Relaxed structures from a DFT study of interstitial H near the interface of nitrided SiO2 on 4H-SiC(11-20)

They can include metastable forms and reference structures, such as a clean host or a free molecule. Learned potentials proposed many of the starting structures, and made any amorphous part.

A periodic cell (C68H5N12O60Si107, charge -1), relaxed in r2SCAN:
252
Lattice="10.6618 0 0 0 10.0772 0 0.2082 1.0451 27.3764" pbc="T T T"
Si 2.607 0.196 0.618
C 2.699 2.146 0.571
Si 0.921 2.893 0.625
Si 9.884 5.388 0.611
Si 8.008 0.401 0.73
Si 6.18 7.818 0.693
C 6.289 9.695 0.703
Si 6.251 2.859 0.783
N 0.828 4.657 0.83
Si 4.563 5.291 0.764
Si 0.898 7.859 0.76
N 7.833 2.151 0.916
N 6.184 4.609 0.903
N 4.602 7.043 0.91
N 9.974 7.142 0.882
N 0.981 9.621 0.869
C 0.019 2.14 2.136
C 8.907 4.677 2.114
C 3.598 9.67 2.14
Si 0.05 0.251 2.177
Si 5.358 0.271 2.197
Si 3.56 2.758 2.199
Si 8.89 2.788 2.172
C 3.552 4.655 2.215
Si 1.78 5.284 2.179
Si 7.139 5.292 2.192
C 1.845 7.165 2.211
C 7.179 7.179 2.153
Si 3.621 7.761 2.201
Si 8.956 7.802 2.171
C 8.94 9.705 2.175
C 5.326 2.156 2.252
Si 2.702 0.228 3.715
Si 8.05 0.255 3.738
C 2.675 2.128 3.732
Si 0.898 2.762 3.718
C 0.911 4.654 3.74
Si 9.798 5.29 3.71
C 9.81 7.191 3.746
Si 0.936 7.802 3.747
Si 6.277 7.806 3.727
C 0.92 9.697 3.748
C 6.267 9.699 3.733
C 8.044 2.16 3.755
Si 6.25 2.776 3.763
C 6.26 4.67 3.761
Si 4.468 5.284 3.754
C 4.494 7.185 3.766
Si 0.044 0.248 5.285
Si 5.377 0.247 5.273
C 5.364 2.143 5.295
C 10.695 2.143 5.279
Si 3.582 2.76 5.275
Si 8.921 2.771 5.288
C 3.584 4.65 5.291
C 8.92 4.661 5.271
Si 1.806 5.282 5.276
Si 7.144 5.292 5.286
C 1.823 7.179 5.286
C 7.156 7.186 5.276
Si 3.602 7.805 5.288
Si 8.932 7.808 5.281
C 3.597 9.695 5.272
C 8.928 9.697 5.285
C 2.702 2.142 6.827
C 8.034 2.146 6.834
Si 0.925 2.765 6.818
Si 6.255 2.769 6.825
C 0.926 4.654 6.823
C 6.259 4.659 6.829
Si 4.48 5.285 6.824
Si 9.814 5.288 6.812
C 4.489 7.182 6.83
C 9.821 7.183 6.821
Si 0.936 7.805 6.82
Si 6.266 7.808 6.812
C 0.933 9.694 6.832
C 6.263 9.696 6.817
Si 2.709 10.325 6.818
Si 8.041 10.328 6.821
C 7.159 7.183 8.349
C 5.369 2.146 8.361
C 10.703 2.142 8.364
Si 3.593 2.767 8.368
Si 8.925 2.766 8.37
C 3.594 4.656 8.365
C 8.927 4.655 8.36
Si 1.817 5.285 8.358
Si 7.152 5.29 8.36
C 1.828 7.181 8.355
Si 3.604 7.807 8.365
Si 8.936 7.805 8.356
C 3.599 9.697 8.365
C 8.933 9.695 8.364
Si 5.377 10.328 8.353
Si 10.71 10.325 8.374
C 2.704 2.143 9.921
C 8.036 2.144 9.916
Si 0.924 2.761 9.907
Si 6.258 2.771 9.895
C 0.93 4.651 9.899
C 6.265 4.66 9.901
Si 4.489 5.288 9.899
Si 9.815 5.282 9.901
C 4.502 7.186 9.905
C 9.831 7.178 9.89
Si 0.948 7.802 9.893
Si 6.279 7.808 9.887
C 0.94 9.692 9.926
C 6.271 9.697 9.884
Si 2.716 10.324 9.914
Si 8.049 10.326 9.904
C 10.701 2.137 11.447
C 5.377 2.155 11.427
C 3.614 4.664 11.44
Si 1.827 5.274 11.432
Si 7.145 5.293 11.441
C 1.844 7.182 11.417
C 7.173 7.19 11.417
Si 8.961 7.807 11.428
C 8.937 9.699 11.446
Si 5.395 10.33 11.419
Si 3.587 2.772 11.465
Si 8.916 2.754 11.468
C 8.919 4.649 11.451
Si 3.626 7.806 11.452
C 3.607 9.704 11.461
Si 10.715 10.316 11.48
C 8.018 2.134 13.046
Si 0.889 2.728 13.018
Si 6.249 2.779 12.984
C 0.929 4.633 12.981
C 6.264 4.669 13.02
Si 4.478 5.296 13.004
Si 9.842 5.29 12.966
C 4.551 7.179 13.015
C 9.886 7.178 12.959
Si 0.995 7.795 12.977
Si 6.317 7.804 12.979
C 6.292 9.699 12.957
Si 2.706 10.344 13.014
Si 8.07 10.306 13.018
C 2.666 2.152 13.053
C 0.951 9.684 13.079
N 2.016 7.113 14.241
N 10.574 2.01 14.33
N 5.226 2.15 14.257
N 3.49 4.632 14.32
N 7.323 7.144 14.277
Si 1.88 5.378 14.419
Si 8.936 7.825 14.442
N 9.014 9.586 14.351
Si 5.352 10.465 14.382
Si 8.991 2.773 14.546
Si 3.648 2.88 14.49
Si 7.241 5.383 14.474
Si 3.594 7.827 14.486
C 3.654 9.693 14.489
C 9 4.676 14.553
Si 10.605 10.333 14.572
H 3.145 10.045 15.397
O 6.365 10.141 15.583
O 0.916 5.161 15.734
O 9.648 7.12 15.747
H 8.41 2.277 15.811
O 6.469 4.918 15.812
Si 9.977 5.509 15.937
O 4.203 7.319 15.9
O 3.184 2.518 16.023
O 0.474 9.891 16.07
O 4.187 4.674 17.146
Si 6.427 10.024 17.17
Si 5.769 5.042 17.251
O 9.538 5.08 17.428
Si 4.667 7.596 17.427
Si 3.379 3.309 17.453
O 5.165 9.121 17.607
O 7.809 9.335 17.561
Si 0.567 9.966 17.714
O 6.438 1.417 17.785
O 5.872 6.568 17.752
O 0.411 1.442 18.098
O 1.934 3.564 18.092
O 6.451 3.996 18.263
O 1.999 9.447 18.262
O 3.448 7.339 18.447
O 10.113 9.124 18.538
O 4.272 2.509 18.551
Si 5.888 2.563 18.762
Si 0.955 2.652 19.009
Si 9.892 5.033 19.016
Si 8.556 9.244 18.994
O 0.475 6.035 19.315
Si 2.788 8.514 19.345
O 10.33 3.529 19.416
O 7.912 7.977 19.741
O 8.294 10.543 19.927
O 8.665 5.49 19.961
O 3.996 9.296 20.067
O 6.408 2.317 20.249
O 1.809 2.128 20.267
O 1.822 7.916 20.488
Si 0.684 6.806 20.738
Si 8.457 6.885 20.81
Si 7.276 1.16 20.996
O 9.942 7.474 21.177
Si 4.58 9.767 21.504
O 6.166 10.138 21.462
Si 2.351 1.818 21.746
O 3.753 1.04 21.813
H 5.701 5.304 21.829
O 1.046 5.743 21.902
O 8.198 1.825 22.147
O 7.579 6.713 22.113
O 1.173 0.957 22.466
O 2.64 3.154 22.614
O 9.904 3.922 22.611
O 4.269 8.612 22.582
O 7.217 4.083 22.945
Si 8.5 3.173 23.042
Si 6.592 5.644 22.997
Si 0.222 5.114 23.159
O 5.223 6.358 23.763
Si 4.926 7.911 23.901
O 10.07 6.223 23.954
O 6.33 8.677 24.051
Si 1.044 10.837 24.065
Si 2.331 3.404 24.182
O 1.316 4.635 24.253
O 2.007 9.636 24.499
O 10.202 10.569 24.522
O 8.785 2.708 24.584
O 7.511 5.897 24.555
O 1.586 2.102 24.798
Si 8.897 6.522 25.018
O 8.822 8.151 24.986
O 3.63 3.673 25.091
O 7.628 10.499 25.095
Si 8.985 1.263 25.24
O 4.036 8.279 25.226
Si 7.422 8.904 25.175
Si 2.866 9.215 25.789
O 9.418 6.095 26.549
Si 4.037 3.984 26.611
O 6.899 8.387 26.625
O 3.381 10.538 26.646
O 9.226 1.306 26.839
O 5.582 3.462 26.848
H 0.386 3.606 26.775
O 4.085 5.61 26.846
O 1.859 8.419 26.784
H 5.967 11.089 27.185

A periodic cell (C68H5N12O60Si107, charge -1), relaxed in r2SCAN:
252
Lattice="10.6618 0 0 0 10.0772 0 0.2082 1.0451 27.3764" pbc="T T T"
Si 2.635 0.181 0.598
C 2.725 2.143 0.568
Si 0.95 2.893 0.636
Si 8.018 0.412 0.725
Si 9.942 5.395 0.686
Si 6.201 7.826 0.712
C 6.305 9.701 0.705
Si 6.269 2.866 0.785
Si 4.59 5.298 0.779
Si 0.935 7.853 0.774
N 7.855 2.163 0.916
N 6.214 4.618 0.904
N 0.872 4.656 0.855
N 4.628 7.049 0.914
N 10.01 7.147 0.905
N 1.005 9.617 0.858
C 0.044 2.141 2.137
C 8.936 4.68 2.136
C 3.62 9.672 2.132
Si 0.077 0.252 2.175
Si 5.378 0.276 2.202
C 5.35 2.159 2.25
Si 3.584 2.757 2.204
Si 8.914 2.79 2.181
C 3.584 4.655 2.223
Si 1.82 5.286 2.204
Si 7.167 5.297 2.203
C 1.877 7.167 2.224
C 7.208 7.184 2.157
Si 3.648 7.766 2.21
Si 8.982 7.812 2.184
C 8.964 9.714 2.161
Si 2.724 0.232 3.714
Si 8.074 0.261 3.738
C 2.698 2.132 3.731
Si 0.923 2.766 3.726
Si 9.826 5.296 3.733
Si 6.303 7.812 3.735
C 0.943 9.701 3.745
C 6.291 9.704 3.732
C 8.068 2.164 3.757
Si 6.275 2.78 3.767
C 0.939 4.659 3.752
C 6.288 4.674 3.764
Si 4.497 5.288 3.764
C 4.521 7.189 3.768
C 9.835 7.198 3.754
Si 0.962 7.807 3.758
Si 0.067 0.254 5.289
Si 5.401 0.253 5.277
C 0.057 2.148 5.281
C 5.388 2.149 5.293
Si 3.606 2.765 5.279
Si 8.945 2.775 5.295
C 3.61 4.655 5.293
C 8.945 4.665 5.28
Si 1.833 5.287 5.289
Si 7.17 5.297 5.295
C 1.848 7.185 5.291
C 7.182 7.192 5.278
Si 3.627 7.811 5.292
Si 8.957 7.814 5.29
C 3.62 9.7 5.267
C 8.952 9.703 5.282
C 2.725 2.148 6.824
C 8.057 2.152 6.835
Si 0.948 2.771 6.824
Si 6.279 2.776 6.83
C 0.95 4.66 6.828
C 6.283 4.665 6.831
Si 4.505 5.291 6.829
Si 9.838 5.295 6.824
C 4.513 7.188 6.825
C 9.845 7.189 6.824
Si 0.96 7.811 6.827
Si 6.29 7.814 6.816
C 0.956 9.701 6.832
C 6.287 9.702 6.815
Si 2.732 10.332 6.819
Si 8.065 10.334 6.826
C 7.184 7.19 8.346
C 0.063 2.148 8.365
C 5.392 2.153 8.359
Si 3.615 2.774 8.37
Si 8.948 2.773 8.377
C 3.617 4.662 8.362
C 8.95 4.662 8.364
Si 1.841 5.292 8.366
Si 7.176 5.297 8.367
C 1.851 7.188 8.355
Si 3.627 7.814 8.362
Si 8.96 7.812 8.362
C 3.622 9.704 8.359
C 8.957 9.702 8.364
Si 0.071 10.332 8.381
Si 5.4 10.335 8.355
C 2.725 2.151 9.913
C 8.058 2.151 9.917
Si 0.945 2.768 9.913
Si 6.28 2.779 9.898
C 0.952 4.658 9.9
C 6.288 4.668 9.903
Si 4.512 5.296 9.899
Si 9.837 5.29 9.909
C 4.526 7.193 9.888
C 9.855 7.186 9.89
Si 0.97 7.81 9.897
Si 6.304 7.816 9.886
C 0.962 9.7 9.929
C 6.295 9.704 9.881
Si 2.738 10.332 9.914
Si 8.073 10.334 9.91
C 5.4 2.165 11.425
C 3.634 4.67 11.431
Si 1.848 5.283 11.437
Si 7.169 5.303 11.449
C 1.867 7.191 11.413
C 7.202 7.199 11.41
Si 3.649 7.816 11.431
Si 8.988 7.815 11.432
C 8.96 9.707 11.449
Si 5.418 10.34 11.418
C 10.72 2.144 11.45
Si 3.608 2.78 11.46
Si 8.937 2.762 11.475
C 8.941 4.657 11.453
C 3.629 9.713 11.451
Si 10.738 10.323 11.496
C 6.317 9.709 12.948
C 2.683 2.161 13.035
Si 0.907 2.735 13.027
Si 6.27 2.791 12.988
C 0.948 4.642 12.982
C 6.284 4.681 13.027
Si 4.5 5.307 12.992
Si 9.86 5.3 12.973
C 4.578 7.188 12.961
C 9.913 7.188 12.96
Si 1.022 7.808 12.983
Si 6.341 7.814 12.969
Si 8.097 10.315 13.029
Si 2.725 10.353 13.012
C 8.04 2.144 13.05
C 0.973 9.694 13.094
N 5.237 2.164 14.249
N 2.056 7.122 14.235
N 10.598 2.018 14.341
N 3.51 4.641 14.3
N 7.347 7.157 14.264
Si 1.906 5.391 14.419
Si 3.644 7.833 14.434
Si 8.957 7.838 14.444
N 9.041 9.597 14.359
Si 5.373 10.477 14.374
Si 3.658 2.89 14.471
Si 7.251 5.403 14.495
C 3.679 9.701 14.474
Si 9.015 2.783 14.555
C 9.013 4.687 14.558
Si 10.639 10.336 14.629
H 3.166 10.026 15.39
O 6.412 10.182 15.558
O 0.935 5.176 15.726
O 9.665 7.13 15.745
O 4.421 7.3 15.738
H 8.427 2.285 15.816
O 6.482 4.977 15.848
Si 9.998 5.523 15.935
O 3.144 2.523 15.981
O 0.49 9.897 16.127
O 4.141 4.673 17.092
Si 6.388 10.048 17.147
Si 5.705 5.094 17.258
Si 4.595 7.645 17.322
Si 3.32 3.321 17.41
O 9.551 5.09 17.42
O 5.103 9.17 17.519
O 7.738 9.332 17.59
O 6.411 1.45 17.755
O 5.765 6.607 17.802
Si 0.604 9.905 17.815
O 1.871 3.56 18.047
O 3.209 7.406 18.023
O 0.382 1.403 18.166
O 6.368 4.032 18.277
O 1.954 9.372 18.441
O 4.204 2.509 18.506
O 10.038 9.106 18.546
Si 5.812 2.579 18.717
Si 0.92 2.655 19.004
Si 9.847 5.051 19.016
Si 8.506 9.253 19.004
O 10.307 3.557 19.424
O 0.339 6.123 19.387
Si 2.732 8.136 19.475
O 7.848 7.992 19.777
O 8.535 5.451 19.894
O 8.242 10.559 19.945
O 4.009 9.083 20.013
O 6.286 2.308 20.222
H 3.139 6.839 20.176
O 1.785 2.227 20.292
O 1.411 8.217 20.577
Si 8.314 6.814 20.767
Si 0.546 6.902 20.816
Si 7.173 1.165 20.957
O 9.726 7.309 21.376
Si 4.542 9.658 21.395
O 6.121 10.104 21.446
O 3.699 0.923 21.71
Si 2.357 1.786 21.712
O 1.007 5.77 21.914
O 7.285 6.564 21.986
O 8.023 1.936 22.12
O 1.16 0.986 22.477
O 2.751 3.073 22.635
O 9.636 4.132 22.63
O 4.288 8.559 22.568
Si 8.303 3.256 23.024
O 6.956 4.171 22.979
Si 10.83 5.147 23.141
Si 6.777 5.754 23.299
O 5.259 6.269 23.64
Si 4.926 7.862 23.856
O 10.211 6.315 24.049
O 6.391 8.5 24.065
Si 1.035 10.831 24.063
Si 2.341 3.348 24.167
O 1.202 4.469 24.175
O 1.923 9.572 24.519
O 10.153 10.692 24.463
O 8.599 2.766 24.555
O 7.683 5.966 24.644
O 1.676 2.03 24.836
O 7.57 10.505 25.019
O 3.597 3.75 25.095
Si 9.082 6.631 25.121
O 8.885 8.234 25.055
Si 8.904 1.318 25.186
O 4.024 8.223 25.173
Si 7.433 8.915 25.191
Si 2.857 9.174 25.77
Si 4.043 4.003 26.615
O 9.487 6.117 26.612
O 6.914 8.4 26.632
O 3.395 10.495 26.624
O 9.168 1.325 26.78
O 5.597 3.486 26.836
H 0.415 3.626 26.778
O 1.889 8.378 26.802
O 4.113 5.63 26.852
H 5.976 11.09 27.189

A periodic cell (C68H5N12O60Si107, charge +1), relaxed in HSE06:
252
Lattice="10.6618 0 0 0 10.0772 0 0.2082 1.0451 27.3764" pbc="T T T"
Si 2.636 0.157 0.626
C 2.727 2.118 0.589
Si 0.954 2.871 0.666
Si 9.956 5.376 0.708
Si 6.201 7.804 0.737
C 6.305 9.677 0.726
Si 8.015 0.391 0.754
Si 6.269 2.841 0.813
Si 4.595 5.271 0.808
Si 0.94 7.831 0.799
N 7.853 2.138 0.937
N 0.878 4.631 0.877
N 6.215 4.591 0.924
N 4.632 7.023 0.932
N 10.017 7.124 0.925
N 1.009 9.592 0.877
C 8.937 4.656 2.143
C 3.622 9.646 2.147
Si 0.079 0.227 2.193
Si 5.379 0.251 2.222
C 0.043 2.116 2.154
Si 3.585 2.732 2.225
Si 8.914 2.765 2.198
C 3.584 4.629 2.243
Si 1.821 5.261 2.225
Si 7.168 5.272 2.221
C 1.881 7.141 2.24
C 7.211 7.159 2.172
Si 3.652 7.739 2.229
Si 8.985 7.786 2.203
C 8.966 9.688 2.177
C 5.348 2.133 2.269
Si 2.722 0.207 3.726
Si 8.072 0.237 3.75
C 2.694 2.105 3.745
Si 0.92 2.74 3.739
Si 9.825 5.272 3.741
Si 6.303 7.787 3.748
C 6.29 9.679 3.746
C 8.065 2.139 3.769
Si 6.274 2.756 3.781
C 0.937 4.633 3.766
C 6.287 4.649 3.778
Si 4.498 5.263 3.779
C 4.523 7.163 3.784
C 9.836 7.172 3.767
Si 0.961 7.782 3.77
C 0.942 9.675 3.758
Si 0.062 0.229 5.295
Si 5.396 0.229 5.284
C 0.051 2.122 5.29
C 5.382 2.123 5.304
Si 3.602 2.74 5.287
Si 8.941 2.751 5.302
C 3.606 4.63 5.305
C 8.941 4.641 5.287
Si 1.83 5.263 5.297
Si 7.168 5.273 5.303
C 1.846 7.159 5.302
C 7.18 7.167 5.29
Si 3.623 7.786 5.302
Si 8.953 7.79 5.298
C 3.617 9.675 5.278
C 8.948 9.678 5.291
C 2.717 2.123 6.832
C 8.049 2.127 6.839
Si 0.942 2.747 6.824
Si 6.272 2.751 6.832
C 0.944 4.635 6.834
C 6.276 4.64 6.838
Si 4.5 5.267 6.833
Si 9.834 5.271 6.824
C 4.508 7.163 6.839
C 9.841 7.164 6.832
Si 0.954 7.787 6.828
Si 6.283 7.79 6.82
C 0.95 9.676 6.837
C 6.28 9.678 6.823
Si 2.724 10.307 6.821
Si 8.056 10.311 6.825
C 5.381 2.128 8.363
C 10.714 2.124 8.366
Si 3.606 2.75 8.368
Si 8.939 2.749 8.37
C 3.608 4.639 8.37
C 8.941 4.638 8.364
Si 1.833 5.269 8.362
Si 7.168 5.273 8.363
C 1.844 7.163 8.36
C 7.176 7.166 8.354
Si 3.618 7.79 8.366
Si 8.95 7.789 8.357
C 3.613 9.68 8.365
C 8.947 9.678 8.365
Si 5.389 10.312 8.352
Si 10.722 10.308 8.373
C 2.713 2.127 9.918
C 8.044 2.127 9.913
Si 0.934 2.745 9.901
Si 6.268 2.755 9.889
C 0.94 4.634 9.899
C 6.275 4.643 9.901
Si 4.502 5.273 9.894
Si 9.827 5.267 9.896
C 4.515 7.169 9.906
C 9.844 7.162 9.891
Si 0.959 7.787 9.886
Si 6.29 7.793 9.881
C 0.951 9.676 9.925
C 6.282 9.68 9.884
Si 2.725 10.309 9.904
Si 8.058 10.311 9.896
C 5.383 2.14 11.424
C 10.705 2.121 11.44
C 3.62 4.65 11.435
C 8.925 4.633 11.445
Si 1.835 5.26 11.421
Si 7.155 5.279 11.43
C 1.855 7.167 11.412
C 7.183 7.175 11.414
Si 3.633 7.793 11.436
Si 8.969 7.793 11.415
C 8.944 9.684 11.44
Si 5.402 10.317 11.407
Si 8.922 2.739 11.456
Si 3.595 2.758 11.451
C 3.615 9.689 11.453
Si 10.719 10.302 11.467
Si 9.844 5.278 12.946
C 9.892 7.163 12.949
C 2.667 2.14 13.041
C 8.021 2.12 13.037
Si 0.89 2.713 13
Si 6.253 2.763 12.969
C 0.93 4.617 12.971
C 6.267 4.654 13.013
Si 4.484 5.282 12.984
C 4.562 7.165 13.008
Si 0.996 7.784 12.955
Si 6.328 7.792 12.961
C 6.3 9.687 12.952
Si 2.707 10.334 12.988
Si 8.077 10.293 12.999
C 0.954 9.671 13.072
N 2.016 7.102 14.227
N 10.576 1.998 14.318
N 5.226 2.136 14.253
N 3.496 4.627 14.312
N 7.326 7.133 14.271
N 9.013 9.574 14.345
Si 1.882 5.365 14.387
Si 7.244 5.377 14.447
Si 3.58 7.824 14.432
Si 8.941 7.812 14.417
Si 5.345 10.454 14.353
Si 8.995 2.758 14.523
Si 3.649 2.875 14.455
C 8.999 4.664 14.542
C 3.65 9.683 14.469
Si 10.598 10.326 14.544
H 3.134 10.038 15.369
O 6.308 10.095 15.598
O 0.93 5.172 15.723
O 9.646 7.113 15.734
H 8.421 2.27 15.797
O 6.44 4.945 15.798
Si 9.985 5.507 15.893
O 4.147 7.327 15.903
O 3.177 2.553 16.008
O 0.448 9.903 16.077
O 4.136 4.741 17.201
Si 5.747 5.047 17.22
Si 6.391 10.043 17.17
Si 4.734 7.628 17.338
Si 3.345 3.333 17.421
O 9.564 5.084 17.401
O 7.737 9.329 17.621
O 5.113 9.136 17.654
Si 0.52 9.983 17.696
O 6.409 1.43 17.78
O 5.853 6.574 17.766
O 0.473 1.446 18.128
O 1.925 3.609 18.114
O 6.409 4.012 18.251
H 2.924 6.494 18.258
O 1.937 9.373 18.266
O 3.424 7.307 18.447
O 4.233 2.522 18.511
O 10.066 9.181 18.561
Si 5.838 2.58 18.729
Si 0.963 2.677 19.03
Si 9.887 5.028 18.974
Si 8.518 9.295 19.028
O 0.476 6.027 19.327
O 10.32 3.537 19.417
Si 2.694 8.559 19.412
O 7.901 8.03 19.814
O 8.645 5.51 19.895
O 8.264 10.603 19.95
O 3.979 9.226 20.057
O 6.313 2.341 20.23
O 1.803 2.185 20.308
O 1.802 7.849 20.523
Si 0.644 6.744 20.78
Si 8.433 6.863 20.782
Si 7.212 1.218 20.977
O 9.906 7.4 21.234
O 6.148 10.15 21.437
Si 4.58 9.758 21.488
O 3.727 1.004 21.765
Si 2.35 1.831 21.775
O 1.024 5.676 21.92
O 7.465 6.609 22.029
O 8.051 1.967 22.133
O 1.189 0.959 22.491
O 4.32 8.575 22.541
O 2.697 3.137 22.658
O 9.683 4.099 22.676
O 7.005 4.218 22.948
Si 8.32 3.272 23.068
Si 0.18 5.128 23.205
Si 6.844 5.793 23.308
O 5.309 6.307 23.555
Si 4.943 7.877 23.865
O 10.191 6.35 24
O 6.393 8.526 24.075
Si 1.023 10.835 24.093
Si 2.344 3.374 24.225
O 1.228 4.522 24.252
O 10.133 10.733 24.446
O 1.901 9.577 24.543
O 8.567 2.776 24.588
O 7.704 5.981 24.669
O 1.661 2.047 24.83
O 7.563 10.511 25.022
O 3.619 3.733 25.12
Si 9.105 6.655 25.142
O 3.995 8.223 25.135
O 8.886 8.25 25.058
Si 8.889 1.325 25.217
Si 7.433 8.926 25.221
Si 2.842 9.167 25.794
O 9.543 6.122 26.6
O 6.908 8.396 26.642
O 3.386 10.482 26.633
Si 4.054 3.982 26.657
O 9.161 1.31 26.798
H 0.425 3.607 26.804
O 1.885 8.361 26.814
O 5.602 3.462 26.86
O 4.122 5.607 26.873
H 5.974 11.071 27.213
